Relaxed point defects in Cd2OS (I-42d)

Each is one defect in a periodic cell, named by the atoms that it adds and removes. Nearby atoms may have rearranged, and its site needn't be the most stable one. Unless it was free, the lattice is the bulk crystal's, which may come from another functional.

Ga in place of one Cd atom (Cd23GaO12S12, atomic moments summing to 0.5 μB), loosely relaxed in HSE06:
48
Lattice="2.7392 -8.2176 -5.4022 2.7392 8.2176 -5.4022 8.2176 -2.7392 5.4022" pbc="T T T"
O 5.481 -2.746 -8.093
Cd 4.093 -3.84 -6.771
Cd 6.823 -1.623 -6.751
Cd 4.14 1.62 -6.807
O 8.182 -2.737 -5.418
S 5.463 0.016 -5.388
S 10.885 0.003 -5.436
O 2.785 2.722 -5.449
O 8.204 2.743 -5.402
S 5.483 5.45 -5.415
S 5.321 -5.591 -5.314
O 2.9 -8.007 -5.2
Ga 3.865 -6.844 -4.055
Cd 7.092 -4.118 -4.079
Cd 3.793 -1.374 -4.059
Cd 3.824 4.089 -4.054
Cd 12.641 -4.061 -4.005
Cd 9.253 -1.364 -4.044
Cd 7.097 1.408 -4.023
O 2.882 -5.681 -2.93
S 5.34 -8.118 -2.82
O 8.195 -5.484 -2.745
S 5.456 -2.756 -2.724
S 10.934 -2.734 -2.72
O 2.723 0.01 -2.697
O 8.193 0.023 -2.691
S 5.452 2.753 -2.632
Cd 6.816 -6.542 -1.387
Cd 4.104 -4.432 -1.396
Cd 9.563 -4.399 -1.371
Cd 6.831 -1.099 -1.355
Cd 9.601 1.088 -1.36
Cd 9.623 -9.822 -1.32
Cd 1.39 -1.052 -1.302
Cd 4.088 1.071 -1.331
Cd 6.871 4.405 -1.325
O 10.947 -5.492 -0.023
S 8.193 -2.755 -0.012
O 5.473 0.002 0.012
S 8.282 2.779 0.01
Cd 9.857 -6.885 1.293
Cd 4.389 -1.376 1.35
Cd 9.886 -1.386 1.294
Cd 6.601 1.384 1.325
Cd 6.57 -4.118 1.378
S 8.284 -5.474 2.721
O 5.499 -2.701 2.735
S 8.244 -0.019 2.669

Bi in place of one Cd atom (BiCd23O12S12, charge +3), loosely relaxed in r2SCAN:
48
Lattice="2.7392 -8.2176 -5.4022 2.7392 8.2176 -5.4022 8.2176 -2.7392 5.4022" pbc="T T T"
O 5.468 -2.716 -8.087
Cd 4.03 -3.793 -6.836
Cd 6.773 -1.666 -6.692
Cd 4.072 1.651 -6.729
S 5.556 -5.536 -5.531
O 8.197 -2.711 -5.417
S 10.89 0.016 -5.433
S 5.501 0.071 -5.409
O 2.847 -8.105 -5.284
O 8.175 2.783 -5.35
S 5.423 5.519 -5.337
Bi 3.963 -6.807 -4.06
Cd 3.841 -1.358 -4.133
Cd 7.196 -4.062 -4.021
Cd 12.54 -4.144 -4.017
Cd 9.246 -1.331 -4.045
Cd 7.097 1.42 -3.979
Cd 3.767 4.095 -4.037
O 2.826 -5.534 -2.829
S 5.43 -2.787 -2.762
O 8.239 -5.476 -2.732
S 10.967 -2.668 -2.749
O 2.732 -0.042 -2.734
O 8.161 0.002 -2.686
O 8.225 5.478 -2.656
S 5.54 -8.157 -2.639
S 10.931 2.681 -2.623
S 5.39 2.776 -2.626
Cd 4.231 0.884 -1.469
Cd 9.558 -9.812 -1.365
Cd 9.623 -4.35 -1.406
Cd 6.862 -1.187 -1.369
Cd 1.385 -1.129 -1.421
Cd 6.914 -6.369 -1.252
Cd 4.099 -4.296 -1.259
Cd 9.513 1.03 -1.3
Cd 6.842 4.391 -1.329
O 10.947 -5.489 -0.033
S 8.216 -2.803 -0.001
O 5.519 -0.051 0.007
O 10.954 -0.005 -0.003
S 8.212 2.751 0.006
Cd 9.773 -6.761 1.29
Cd 4.482 -1.454 1.3
Cd 9.873 -1.411 1.306
Cd 6.591 1.341 1.349
Cd 6.596 -4.12 1.412
S 8.248 -0.049 2.69

Bi in place of one Cd atom (BiCd23O12S12, charge +1), loosely relaxed in r2SCAN:
48
Lattice="2.7392 -8.2176 -5.4022 2.7392 8.2176 -5.4022 8.2176 -2.7392 5.4022" pbc="T T T"
O 5.468 -2.743 -8.098
Cd 4.098 -3.831 -6.76
Cd 6.832 -1.657 -6.759
Cd 4.072 1.682 -6.733
S 5.512 -5.516 -5.391
O 2.749 -2.74 -5.413
O 8.206 -2.732 -5.421
S 5.495 0.029 -5.448
O 8.203 2.744 -5.403
S 5.421 5.514 -5.351
Cd 12.561 -4.194 -4.091
Cd 3.862 -1.357 -4.101
Cd 9.311 -1.368 -4.072
Bi 3.709 -6.87 -4.042
Cd 7.179 -4.083 -4.019
Cd 7.13 1.369 -4.05
Cd 3.799 4.084 -4.038
S 5.517 -8.18 -2.697
O 8.239 -5.48 -2.699
S 5.467 -2.745 -2.724
S 10.997 -2.722 -2.739
O 2.749 -0.021 -2.731
O 8.209 -0.019 -2.724
S 5.45 2.721 -2.709
S 10.888 2.697 -2.712
O 8.182 5.462 -2.721
O 2.724 -5.37 -2.643
Cd 1.382 -1.172 -1.466
Cd 9.625 -4.364 -1.377
Cd 6.857 -1.107 -1.371
Cd 4.139 1.018 -1.388
Cd 6.816 4.377 -1.371
Cd 6.89 -6.507 -1.305
Cd 4.106 -4.301 -1.266
Cd 9.542 1.059 -1.342
O 10.953 5.378 -0.086
S 8.242 -8.235 -0.026
S 8.218 -2.758 -0.014
O 5.492 -0.019 -0.005
O 10.926 0.003 0.006
S 8.163 2.714 -0.021
Cd 9.816 -6.789 1.328
Cd 6.559 -4.106 1.343
Cd 4.406 -1.386 1.314
Cd 9.858 -1.392 1.337
Cd 6.566 1.334 1.373
S 8.235 -0.029 2.721
Cd 6.818 -1.684 4

Bi in place of one Cd atom (BiCd23O12S12, charge +2, atomic moments summing to 0.8 μB), loosely relaxed in r2SCAN:
48
Lattice="2.7392 -8.2176 -5.4022 2.7392 8.2176 -5.4022 8.2176 -2.7392 5.4022" pbc="T T T"
O 5.471 -2.724 -8.09
Cd 4.066 -3.811 -6.797
Cd 6.813 -1.658 -6.729
Cd 4.072 1.667 -6.726
S 5.525 -5.525 -5.45
O 2.794 -8.203 -5.385
O 8.203 -2.718 -5.412
S 5.504 0.052 -5.433
O 8.196 2.768 -5.371
S 5.427 5.517 -5.34
Cd 3.856 -1.354 -4.116
Cd 9.278 -1.345 -4.055
Bi 3.854 -6.835 -4.04
Cd 12.553 -4.164 -4.048
Cd 7.18 -4.076 -4.024
Cd 7.117 1.396 -4.014
Cd 3.786 4.09 -4.03
S 5.539 -8.166 -2.668
O 8.24 -5.474 -2.717
O 2.778 -5.444 -2.726
S 5.448 -2.763 -2.739
S 10.985 -2.69 -2.744
O 2.748 -0.026 -2.729
O 8.188 -0.004 -2.699
S 5.436 2.755 -2.672
O 8.209 5.478 -2.678
S 10.918 2.7 -2.649
Cd 9.557 -9.84 -1.376
Cd 9.624 -4.353 -1.393
Cd 1.395 -1.138 -1.432
Cd 6.862 -1.148 -1.366
Cd 4.191 0.965 -1.425
Cd 6.903 -6.433 -1.279
Cd 4.109 -4.295 -1.256
Cd 9.528 1.047 -1.313
Cd 6.832 4.389 -1.341
S 8.202 -8.205 -0.014
O 10.959 -5.479 -0.022
S 8.217 -2.784 0
O 5.505 -0.033 0.001
O 10.943 0.002 0.007
S 8.194 2.738 -0.001
Cd 9.801 -6.763 1.317
Cd 4.448 -1.415 1.314
Cd 9.868 -1.403 1.323
Cd 6.58 -4.112 1.393
Cd 6.578 1.342 1.358
S 8.242 -0.034 2.702

Bi in place of one Cd atom (BiCd23O12S12, charge +3), loosely relaxed in HSE06:
48
Lattice="2.7392 -8.2176 -5.4022 2.7392 8.2176 -5.4022 8.2176 -2.7392 5.4022" pbc="T T T"
O 5.461 -2.741 -8.081
Cd 4 -3.802 -6.847
Cd 6.748 -1.687 -6.677
Cd 4.052 1.608 -6.713
S 5.528 -5.531 -5.5
O 8.182 -2.714 -5.409
S 10.886 0.02 -5.439
S 5.508 0.064 -5.401
O 8.182 2.782 -5.35
S 5.427 5.504 -5.337
O 2.868 -8.07 -5.249
Bi 4.006 -6.818 -4.054
Cd 3.851 -1.369 -4.131
Cd 9.239 -1.315 -4.054
Cd 12.54 -4.157 -3.999
Cd 7.199 -4.059 -3.999
Cd 7.092 1.427 -3.973
Cd 3.782 4.077 -4.035
O 2.847 -5.578 -2.874
S 5.434 -2.777 -2.752
S 10.954 -2.663 -2.772
O 8.242 -5.48 -2.73
O 2.75 -0.041 -2.735
O 8.162 0.004 -2.68
O 8.216 5.482 -2.65
S 5.513 -8.155 -2.635
S 10.945 2.687 -2.632
S 5.412 2.783 -2.632
Cd 4.236 0.911 -1.473
Cd 9.541 -9.776 -1.385
Cd 9.618 -4.32 -1.412
Cd 6.858 -1.179 -1.361
Cd 1.419 -1.15 -1.434
Cd 6.915 -6.363 -1.252
Cd 9.527 1.042 -1.311
Cd 6.838 4.388 -1.314
Cd 4.122 -4.284 -1.247
O 10.944 -5.474 -0.045
S 8.211 -2.799 0.004
O 5.494 -0.049 0.011
O 10.951 -0.011 -0.004
S 8.23 2.753 0
Cd 9.758 -6.757 1.25
Cd 4.472 -1.462 1.297
Cd 9.872 -1.421 1.308
Cd 6.592 1.347 1.331
Cd 6.599 -4.121 1.428
S 8.239 -0.048 2.666

Bi in place of one Cd atom (BiCd23O12S12, charge +2, atomic moments summing to 0.8 μB), relaxed in HSE06:
48
Lattice="2.7392 -8.2176 -5.4022 2.7392 8.2176 -5.4022 8.2176 -2.7392 5.4022" pbc="T T T"
O 5.471 -2.737 -8.084
Cd 4.056 -3.816 -6.797
Cd 6.801 -1.665 -6.717
Cd 4.067 1.651 -6.72
O 2.796 -8.197 -5.379
S 5.506 -5.517 -5.439
O 8.202 -2.722 -5.412
S 5.5 0.051 -5.427
O 8.207 2.766 -5.374
S 5.427 5.509 -5.345
Cd 3.867 -1.354 -4.113
Cd 9.283 -1.343 -4.057
Bi 3.84 -6.842 -4.035
Cd 12.549 -4.175 -4.038
Cd 7.18 -4.07 -4.014
Cd 7.115 1.397 -4.016
Cd 3.797 4.082 -4.029
S 5.528 -8.179 -2.66
O 2.781 -5.45 -2.737
O 8.242 -5.469 -2.714
S 5.458 -2.762 -2.734
S 10.986 -2.693 -2.748
O 2.757 -0.022 -2.73
O 8.189 -0.004 -2.7
S 5.444 2.747 -2.67
S 10.928 2.704 -2.655
O 8.203 5.485 -2.68
Cd 9.55 -9.825 -1.386
Cd 9.625 -4.338 -1.391
Cd 1.41 -1.145 -1.439
Cd 6.861 -1.147 -1.365
Cd 4.19 0.978 -1.42
Cd 6.909 -6.438 -1.28
Cd 4.122 -4.291 -1.253
Cd 9.534 1.053 -1.32
Cd 6.831 4.382 -1.342
S 8.193 -8.204 -0.018
O 10.964 -5.469 -0.025
S 8.211 -2.777 -0.001
O 5.502 -0.03 0.004
O 10.944 -0.001 0.005
S 8.194 2.737 -0.005
Cd 9.792 -6.756 1.297
Cd 4.441 -1.416 1.306
Cd 9.863 -1.404 1.324
Cd 6.584 -4.109 1.394
Cd 6.583 1.345 1.359
S 8.244 -0.034 2.698

Bi in place of one Cd atom (BiCd23O12S12, charge +1), relaxed in HSE06:
48
Lattice="2.7392 -8.2176 -5.4022 2.7392 8.2176 -5.4022 8.2176 -2.7392 5.4022" pbc="T T T"
O 5.466 -2.747 -8.094
Cd 4.094 -3.841 -6.761
Cd 6.828 -1.654 -6.756
Cd 4.072 1.68 -6.731
S 5.496 -5.521 -5.387
O 2.751 -2.738 -5.418
O 8.208 -2.733 -5.424
S 5.489 0.031 -5.448
O 8.211 2.746 -5.399
S 5.425 5.515 -5.35
Cd 12.56 -4.194 -4.09
Cd 3.871 -1.359 -4.103
Cd 9.316 -1.366 -4.072
Cd 7.122 1.37 -4.053
Bi 3.69 -6.859 -4.042
Cd 7.171 -4.085 -4.025
Cd 3.805 4.083 -4.038
S 5.512 -8.18 -2.695
O 8.239 -5.474 -2.701
S 5.474 -2.75 -2.723
S 11.001 -2.722 -2.739
O 2.752 -0.022 -2.736
O 8.206 -0.017 -2.726
S 5.45 2.714 -2.704
S 10.898 2.695 -2.715
O 8.181 5.467 -2.719
O 2.725 -5.362 -2.635
Cd 1.39 -1.177 -1.466
Cd 9.626 -4.356 -1.379
Cd 6.856 -1.114 -1.373
Cd 4.135 1.021 -1.385
Cd 6.817 4.367 -1.373
Cd 6.892 -6.51 -1.307
Cd 4.112 -4.295 -1.262
Cd 9.542 1.063 -1.343
O 10.96 5.375 -0.09
S 8.235 -8.234 -0.029
S 8.213 -2.759 -0.016
O 5.493 -0.019 -0.005
O 10.927 0.003 0.007
S 8.164 2.713 -0.018
Cd 9.817 -6.789 1.324
Cd 6.566 -4.104 1.348
Cd 4.403 -1.382 1.316
Cd 9.852 -1.394 1.335
Cd 6.571 1.336 1.373
S 8.235 -0.031 2.715
Cd 6.822 -1.681 4.001

Co in place of one Cd atom (Cd23CoO12S12, charge +3, atomic moments summing to 3.7 μB), relaxed in r2SCAN:
48
Lattice="2.7392 -8.2176 -5.4022 2.7392 8.2176 -5.4022 8.2176 -2.7392 5.4022" pbc="T T T"
O 5.488 -2.747 -8.086
Cd 4.095 -3.804 -6.759
Cd 4.146 1.593 -6.785
Cd 6.833 -1.64 -6.747
O 2.803 2.723 -5.462
O 8.174 -2.748 -5.418
S 5.511 0.02 -5.383
S 10.882 -0.013 -5.447
O 8.193 2.735 -5.404
S 5.486 5.437 -5.398
S 5.263 -5.619 -5.281
O 2.926 -7.964 -5.165
Co 3.861 -6.841 -4.056
Cd 7.104 -4.119 -4.067
Cd 3.801 -1.35 -4.068
Cd 12.648 -4.048 -3.97
Cd 9.218 -1.35 -4.049
Cd 7.099 1.422 -3.984
Cd 3.814 4.081 -4.041
O 2.913 -5.716 -2.961
S 5.284 -8.089 -2.844
O 8.201 -5.502 -2.756
S 5.453 -2.746 -2.73
S 10.908 -2.712 -2.727
O 2.735 0.012 -2.684
O 8.186 0.015 -2.667
S 5.438 2.766 -2.601
Cd 9.625 -9.803 -1.351
Cd 6.812 -6.539 -1.387
Cd 4.119 -4.417 -1.386
Cd 9.565 -4.408 -1.379
Cd 9.614 1.073 -1.362
Cd 1.413 -1.061 -1.305
Cd 6.818 -1.094 -1.334
Cd 4.096 1.067 -1.317
Cd 6.88 4.405 -1.311
O 10.942 -5.483 -0.012
S 8.214 -2.761 0
O 5.465 0.01 0.046
S 8.33 2.792 0.008
Cd 9.846 -6.888 1.275
Cd 9.922 -1.384 1.295
Cd 6.636 1.386 1.323
Cd 6.555 -4.118 1.365
Cd 4.389 -1.386 1.363
S 8.279 -5.454 2.715
O 5.503 -2.708 2.736
S 8.283 -0.01 2.678

Co in place of one Cd atom (Cd23CoO12S12, charge -1, atomic moments summing to 2.3 μB), loosely relaxed in r2SCAN:
48
Lattice="2.7392 -8.2176 -5.4022 2.7392 8.2176 -5.4022 8.2176 -2.7392 5.4022" pbc="T T T"
O 5.499 -2.742 -8.087
Cd 6.872 -1.597 -6.771
Cd 4.17 1.636 -6.798
Cd 4.149 -3.843 -6.732
O 8.194 -2.744 -5.418
S 5.468 -0.002 -5.361
S 10.89 0.006 -5.443
O 2.793 2.726 -5.439
O 8.199 2.739 -5.407
O 2.846 -8.049 -5.251
S 5.317 -5.577 -5.292
Co 3.813 -6.842 -4.066
Cd 7.082 -4.148 -4.112
Cd 3.837 4.102 -4.052
Cd 12.671 -4.047 -4.006
Cd 3.789 -1.384 -4.028
Cd 9.265 -1.378 -4.041
Cd 7.113 1.399 -4.02
O 2.838 -5.638 -2.874
S 5.323 -8.116 -2.83
O 8.201 -5.484 -2.736
S 5.477 -2.754 -2.707
S 10.94 -2.735 -2.696
O 2.726 0.009 -2.678
O 8.208 0.014 -2.684
S 5.455 2.749 -2.625
Cd 6.785 -6.569 -1.422
Cd 4.092 -4.453 -1.42
Cd 9.567 -4.419 -1.363
Cd 9.62 1.09 -1.365
Cd 9.638 -9.842 -1.319
Cd 6.828 -1.084 -1.34
Cd 1.368 -1.038 -1.277
Cd 4.055 1.107 -1.283
Cd 6.886 4.413 -1.33
O 10.954 -5.491 -0.012
S 2.769 -2.768 -0.017
S 8.219 -2.742 -0.005
O 5.47 0.007 0.019
S 8.298 2.778 0.01
Cd 9.885 -6.908 1.306
Cd 9.903 -1.374 1.319
Cd 6.6 1.388 1.326
Cd 6.56 -4.112 1.355
Cd 4.36 -1.334 1.396
S 8.281 -5.463 2.702
O 5.506 -2.701 2.718
S 8.248 0.006 2.676

Co in place of one Cd atom (Cd23CoO12S12, atomic moments summing to 2.8 μB), loosely relaxed in r2SCAN:
48
Lattice="2.7392 -8.2176 -5.4022 2.7392 8.2176 -5.4022 8.2176 -2.7392 5.4022" pbc="T T T"
O 5.501 -2.743 -8.085
Cd 6.873 -1.598 -6.768
Cd 4.16 1.632 -6.8
Cd 4.14 -3.846 -6.736
O 8.196 -2.743 -5.411
S 5.469 0.001 -5.367
S 10.89 0.003 -5.44
O 2.791 2.728 -5.434
O 8.202 2.737 -5.406
O 2.852 -8.055 -5.256
S 5.32 -5.569 -5.294
Co 3.816 -6.846 -4.058
Cd 7.075 -4.145 -4.111
Cd 12.674 -4.043 -4.002
Cd 3.79 -1.379 -4.034
Cd 9.266 -1.372 -4.035
Cd 7.108 1.396 -4.023
Cd 3.841 4.103 -4.049
O 2.833 -5.636 -2.867
S 5.332 -8.133 -2.829
O 8.198 -5.482 -2.736
S 5.474 -2.747 -2.711
S 10.934 -2.736 -2.698
O 2.727 0.01 -2.678
O 8.21 0.02 -2.679
S 5.458 2.749 -2.627
Cd 6.783 -6.58 -1.425
Cd 4.102 -4.453 -1.425
Cd 9.564 -4.415 -1.361
Cd 9.623 1.099 -1.36
Cd 9.645 -9.836 -1.317
Cd 6.823 -1.082 -1.343
Cd 1.373 -1.045 -1.279
Cd 4.051 1.114 -1.283
Cd 6.884 4.41 -1.329
O 10.949 -5.491 -0.011
S 2.772 -2.775 -0.018
S 8.213 -2.741 -0.009
O 5.468 0.012 0.02
S 8.3 2.784 0.014
Cd 9.883 -6.914 1.305
Cd 9.897 -1.379 1.316
Cd 6.6 1.395 1.324
Cd 6.567 -4.113 1.355
Cd 4.364 -1.347 1.387
S 8.282 -5.464 2.699
O 5.51 -2.704 2.723
S 8.243 0.007 2.671

Co in place of one Cd atom (Cd63CoO32S32, charge +1, atomic moments summing to 3.7 μB), relaxed in r2SCAN:
128
Lattice="0 -10.9568 -10.8043 -10.9568 0 -10.8043 10.9568 0 -10.8043" pbc="T T T"
Cd -1.352 -9.343 -28.355
S 0.012 -10.952 -26.99
O -2.719 -8.229 -27.026
Cd -1.644 -6.853 -25.656
Cd -3.841 -9.573 -25.649
Cd 1.661 -9.573 -25.637
O -2.756 -10.953 -24.306
O -8.217 -10.95 -24.281
S -5.519 -8.222 -24.267
S -0.003 -8.218 -24.301
O -2.727 -5.474 -24.308
Cd -1.374 -9.875 -22.955
Cd 4.104 -9.868 -22.953
Cd -4.101 -6.568 -22.962
Cd 1.371 -6.567 -22.954
Cd -6.881 -9.856 -22.898
Cd -1.368 -4.383 -22.947
O -5.495 -10.954 -21.584
S -2.737 -8.215 -21.612
S 2.739 -8.216 -21.608
S 8.194 -8.245 -21.623
O -0.002 -5.479 -21.607
S -2.694 -2.698 -21.581
S 2.731 -2.735 -21.571
S -8.392 -8.348 -21.459
O -10.8 -10.751 -21.421
Co -9.963 -9.588 -20.264
Cd -4.366 -9.592 -20.254
Cd 1.089 -9.59 -20.258
Cd 6.528 -9.588 -20.259
Cd -6.594 -6.877 -20.288
Cd -1.088 -6.851 -20.254
Cd 4.386 -6.841 -20.265
Cd -4.384 -4.119 -20.266
Cd 1.077 -4.129 -20.238
Cd -1.069 -1.332 -20.197
S -8.398 -10.822 -19.059
O -10.805 -8.432 -19.104
S 8.201 -10.937 -18.909
O -5.497 -8.227 -18.932
O 0.002 -8.22 -18.909
O 5.473 -8.21 -18.911
S -2.737 -5.477 -18.905
S 2.744 -5.482 -18.9
O 0.015 -2.724 -18.899
O 5.461 -2.724 -18.905
Cd -6.887 -9.321 -17.618
Cd -1.367 -9.3 -17.556
Cd 4.108 -9.311 -17.565
Cd -9.568 -7.161 -17.609
Cd -4.125 -7.14 -17.57
Cd 1.371 -7.138 -17.556
Cd 6.853 -7.139 -17.564
Cd -6.858 -3.832 -17.565
Cd -4.122 -1.658 -17.555
Cd 1.393 -1.612 -17.57
Cd -1.357 -3.831 -17.548
Cd 4.112 -3.84 -17.547
S -5.523 -10.954 -16.249
S 0.005 -10.955 -16.211
S 5.476 -10.954 -16.201
O -8.231 -8.235 -16.239
O -2.754 -8.225 -16.211
O 2.748 -8.221 -16.21
S -10.945 -5.519 -16.243
S -5.491 -5.485 -16.218
S 0.011 -5.484 -16.199
S 5.496 -5.487 -16.203
O -2.739 -2.736 -16.214
O 2.741 -2.721 -16.22
Cd -3.84 -9.606 -14.869
Cd 1.673 -9.605 -14.873
Cd -7.145 -6.857 -14.872
Cd -1.657 -6.853 -14.868
Cd 3.828 -6.85 -14.861
Cd -9.323 -4.11 -14.861
Cd -3.835 -4.11 -14.868
Cd 1.664 -4.108 -14.853
Cd 7.135 -4.107 -14.852
Cd -7.137 -1.369 -14.849
Cd -1.666 -1.37 -14.846
Cd 3.829 -1.37 -14.843
O -2.712 -10.946 -13.494
S -5.484 -8.228 -13.519
S 0.025 -8.216 -13.528
O -8.226 -5.478 -13.515
O -2.741 -5.482 -13.517
O 2.742 -5.494 -13.488
S -10.939 -2.704 -13.471
S -5.484 -2.739 -13.504
S 0.004 -2.735 -13.516
S 5.5 -2.725 -13.498
O 2.739 -0.002 -13.5
Cd -1.342 -9.829 -12.17
Cd -4.126 -6.557 -12.175
Cd -6.856 -4.388 -12.161
Cd -1.367 -4.39 -12.171
Cd 4.114 -4.373 -12.16
Cd 1.365 -1.087 -12.15
Cd 1.396 -6.597 -12.132
Cd -9.557 -1.063 -12.105
Cd -4.124 -1.085 -12.141
Cd 6.868 -1.074 -12.14
O -5.478 -5.47 -10.808
O 0.004 -5.494 -10.817
O 5.463 -5.495 -10.807
S -2.739 -2.747 -10.804
S 2.733 -2.745 -10.809
O -0.002 -0.001 -10.803
O 5.473 -0.008 -10.806
Cd -1.082 -6.888 -9.517
Cd 1.064 -4.099 -9.466
Cd -1.092 -1.369 -9.455
Cd 4.382 -1.379 -9.457
Cd -4.392 -4.104 -9.446
Cd -6.597 -1.34 -9.421
S -2.702 -5.521 -8.127
S 2.726 -5.491 -8.14
O 5.478 -2.75 -8.112
O -0.007 -2.741 -8.102
S -2.732 -0.005 -8.092
S 2.741 -0.006 -8.109
Cd -1.373 -3.836 -6.76
Cd 1.368 -1.65 -6.759
Cd -4.105 -1.652 -6.747
O -2.728 -2.742 -5.402
O 2.732 -2.743 -5.403
Cd -1.636 -1.368 -4.054

Co in place of one Cd atom (Cd63CoO32S32, charge +2, atomic moments summing to 4.5 μB), relaxed in r2SCAN:
128
Lattice="0 -10.9568 -10.8043 -10.9568 0 -10.8043 10.9568 0 -10.8043" pbc="T T T"
Cd -1.345 -9.342 -28.362
S 0.018 -10.948 -26.994
O -2.712 -8.23 -27.031
Cd -3.837 -9.573 -25.658
Cd -1.644 -6.856 -25.657
Cd 1.671 -9.568 -25.638
O -8.206 -10.951 -24.286
O -2.751 -10.95 -24.31
S -5.512 -8.224 -24.269
S 0.005 -8.213 -24.3
O -2.723 -5.474 -24.308
Cd -1.367 -9.876 -22.961
Cd 4.109 -9.866 -22.959
Cd -4.096 -6.568 -22.964
Cd 1.375 -6.557 -22.954
Cd -1.364 -4.38 -22.951
Cd -6.876 -9.857 -22.897
S -2.728 -8.216 -21.614
S 2.743 -8.214 -21.609
S 8.195 -8.241 -21.63
O 0.002 -5.472 -21.607
S -2.684 -2.691 -21.582
S 2.737 -2.73 -21.568
S -8.388 -8.347 -21.465
O -10.795 -10.75 -21.423
Co -9.951 -9.587 -20.266
Cd -4.364 -9.591 -20.253
Cd 1.091 -9.588 -20.261
Cd 6.529 -9.582 -20.265
Cd -6.587 -6.878 -20.296
Cd -1.079 -6.849 -20.257
Cd 4.388 -6.836 -20.264
Cd -4.378 -4.111 -20.275
Cd 1.077 -4.119 -20.238
Cd -1.06 -1.318 -20.198
S -8.39 -10.819 -19.063
O -10.799 -8.428 -19.107
S 8.198 -10.933 -18.91
O -5.492 -8.22 -18.934
O 0.007 -8.218 -18.909
O 5.474 -8.208 -18.914
S -2.736 -5.477 -18.911
S 2.741 -5.478 -18.903
O 0.016 -2.715 -18.899
Cd -6.884 -9.317 -17.62
Cd -1.359 -9.298 -17.554
Cd 4.114 -9.307 -17.567
Cd -9.565 -7.158 -17.61
Cd -4.118 -7.14 -17.567
Cd 1.374 -7.135 -17.554
Cd 6.859 -7.14 -17.568
Cd -6.856 -3.834 -17.573
Cd -1.359 -3.827 -17.556
Cd -4.123 -1.659 -17.559
Cd 1.401 -1.608 -17.575
Cd 4.117 -3.843 -17.546
S -5.515 -10.949 -16.251
O -8.223 -8.229 -16.243
O -2.749 -8.226 -16.212
O 2.753 -8.219 -16.213
S -10.939 -5.522 -16.238
S -5.485 -5.481 -16.221
S 0.008 -5.479 -16.206
S 5.501 -5.491 -16.204
O -2.737 -2.734 -16.22
O 2.745 -2.72 -16.225
Cd -3.837 -9.604 -14.864
Cd 1.686 -9.607 -14.877
Cd -1.656 -6.852 -14.87
Cd 3.832 -6.851 -14.858
Cd -7.145 -6.845 -14.873
Cd -9.321 -4.106 -14.861
Cd -3.83 -4.108 -14.873
Cd 1.667 -4.105 -14.857
Cd 7.138 -4.106 -14.851
Cd -7.132 -1.379 -14.852
Cd -1.665 -1.366 -14.854
Cd 3.833 -1.364 -14.849
O -2.705 -10.942 -13.491
S -5.486 -8.22 -13.521
S 0.029 -8.218 -13.533
O -8.222 -5.468 -13.511
O -2.739 -5.481 -13.522
O 2.744 -5.492 -13.489
S -10.933 -2.696 -13.472
S -5.476 -2.74 -13.506
S -0.001 -2.736 -13.518
S 5.501 -2.72 -13.5
O 2.742 -0.001 -13.502
Cd -1.336 -9.826 -12.166
Cd -4.128 -6.55 -12.181
Cd -6.853 -4.38 -12.155
Cd -1.372 -4.386 -12.172
Cd 4.117 -4.371 -12.164
Cd 1.366 -1.086 -12.158
Cd 1.399 -6.597 -12.136
Cd -9.549 -1.059 -12.107
Cd -4.116 -1.083 -12.148
Cd 6.871 -1.07 -12.14
O -5.476 -5.466 -10.805
O 0.006 -5.495 -10.826
O 5.468 -5.492 -10.812
S -2.738 -2.743 -10.803
S 2.731 -2.744 -10.812
O -5.487 0 -10.78
O 0.002 0 -10.805
O 5.472 -0.005 -10.809
Cd -1.069 -6.896 -9.524
Cd 1.062 -4.102 -9.47
Cd -1.085 -1.37 -9.457
Cd 4.386 -1.379 -9.464
Cd -4.381 -4.112 -9.439
Cd -6.585 -1.339 -9.414
S -2.687 -5.526 -8.126
S 2.729 -5.489 -8.148
O 5.479 -2.75 -8.119
O -5.488 -2.727 -8.098
O -0.004 -2.744 -8.104
S -2.723 -0.004 -8.091
S 2.745 -0.004 -8.111
Cd -1.369 -3.836 -6.758
Cd 1.374 -1.656 -6.765
Cd -4.098 -1.652 -6.745
O -2.723 -2.741 -5.399
O 2.736 -2.747 -5.409
S 0.015 -0.002 -5.411
S 5.475 0 -5.399
Cd -1.634 -1.363 -4.054

Co in place of one Cd atom (Cd23CoO12S12, charge +2, atomic moments summing to 4.5 μB), loosely relaxed in HSE06:
48
Lattice="2.7392 -8.2176 -5.4022 2.7392 8.2176 -5.4022 8.2176 -2.7392 5.4022" pbc="T T T"
O 5.491 -2.758 -8.082
Cd 6.86 -1.603 -6.779
Cd 4.141 1.592 -6.763
Cd 4.14 -3.857 -6.721
O 8.186 -2.735 -5.421
S 5.489 0.008 -5.388
S 10.904 -0.003 -5.43
O 2.783 2.731 -5.445
O 8.213 2.723 -5.405
S 5.493 5.427 -5.406
S 5.296 -5.607 -5.271
O 2.889 -8.021 -5.201
Co 3.716 -6.844 -4.05
Cd 7.089 -4.139 -4.101
Cd 9.225 -1.344 -4.056
Cd 12.648 -4.073 -3.957
Cd 3.818 -1.365 -4.046
Cd 7.087 1.408 -4.008
Cd 3.84 4.082 -4.033
S 5.317 -8.11 -2.864
O 2.882 -5.668 -2.907
O 8.215 -5.491 -2.749
S 5.485 -2.751 -2.721
S 10.903 -2.712 -2.719
O 2.734 0.009 -2.681
O 8.202 0.026 -2.663
S 5.456 2.75 -2.609
Cd 9.617 -9.803 -1.361
Cd 6.794 -6.572 -1.43
Cd 4.144 -4.412 -1.39
Cd 9.584 -4.434 -1.379
Cd 9.614 1.087 -1.356
Cd 1.439 -1.067 -1.28
Cd 6.816 -1.088 -1.343
Cd 4.068 1.101 -1.291
Cd 6.865 4.412 -1.332
O 10.95 -5.49 -0.002
S 8.246 -2.762 -0.006
O 5.477 0.012 0.02
S 8.325 2.809 -0.001
Cd 9.846 -6.872 1.29
Cd 6.549 -4.117 1.348
Cd 9.917 -1.369 1.33
Cd 6.614 1.388 1.314
Cd 4.369 -1.356 1.357
S 8.265 -5.421 2.72
O 5.505 -2.71 2.717
S 8.261 0.001 2.672
